Crystal record: V3Fe2 (P4/mmm)

V3Fe2 was derived from V3Ru2 (P4/mmm; itself a constructed crystal) by replacing Ru by Fe.

How was it computed?
Structure relaxed by PBEsol in the program Quantum ESPRESSO. Also run on that structure: EV93 (VASP). Relaxed separately: the machine-learned potential PET-OMat-S.

Computing times, on virtual CPUs of a shared Intel Xeon server
Method | k-points | One run
PBEsol (Quantum ESPRESSO) | 10×10×2 | 15 min on 8 CPUs
EV93 (VASP) | 10×10×2 | not given
r2SCAN (VASP) | 10×10×2 | not given
PET-OMat-S | n/a | under 1 s on 1 CPU
PBEsol+DMFT (w2dynamics) | 12×12×2 | not given
One run is the wall time to compute the 10-atom cell from scratch, at fixed geometry with those k-points, plus any analysis of its bands, orbitals and charges, which differs between methods. DMFT's k-points and times are for primitive cells, which can have fewer atoms, and one run covers its bands and all the iterations of its loop.

EV93 is Engel and Vosko's GGA, whose exchange was fitted to atoms' potentials and not to energies. The density of states is a broadened average over interpolated bands, and can be 20% or more from the value at the Fermi level itself. The spins were started parallel, and another order may lie lower.

Where are the atoms?
{"space_group": "P4/mmm (No. 123)", "abc_angstrom": [2.864, 2.864, 14.202], "angles": [90, 90, 90], "sites": [["V", "1a", 0, 0, 0], ["V", "1d", 0.5, 0.5, 0.5], ["V", "2g", 0, 0, 0.1968], ["V", "2g", 0, 0, 0.3968], ["Fe", "2h", 0.5, 0.5, 0.0989], ["Fe", "2h", 0.5, 0.5, 0.294]]}

What is known of its stability?
At 0 K, PET-OMat-S finds no imaginary vibration in a supercell of 40 atoms.

What does the calculation predict?
Property | PBEsol | PET-OMat-S | EV93
Formation energy (eV/atom) | −0.150 | −0.130 | n/a
Spin moment per atom (μB) | 0.21 | n/a | 0.23
Volume per atom (Å³) | 11.65 | 12.16 | n/a
Bulk modulus (GPa) | n/a | 195 | n/a
Density of states at E_F (states/eV per atom) | 1.22 | n/a | 1.11

It has no band gap in PBEsol, and the states at the Fermi level are mainly V d and Fe d. In VASP, PBEsol converged to another spin state. Dynamical mean-field theory (PBEsol+DMFT in w2dynamics; U = 6.6 eV and J = 0.82 eV on Fe d; U = 4.9 eV and J = 0.64 eV on V d) describes the paramagnet at 600 K. Such results depend on U and J. The paramagnet is a Fermi liquid. It has a mass enhancement of 1.7 and unscreened d moments of up to 0.7 μB.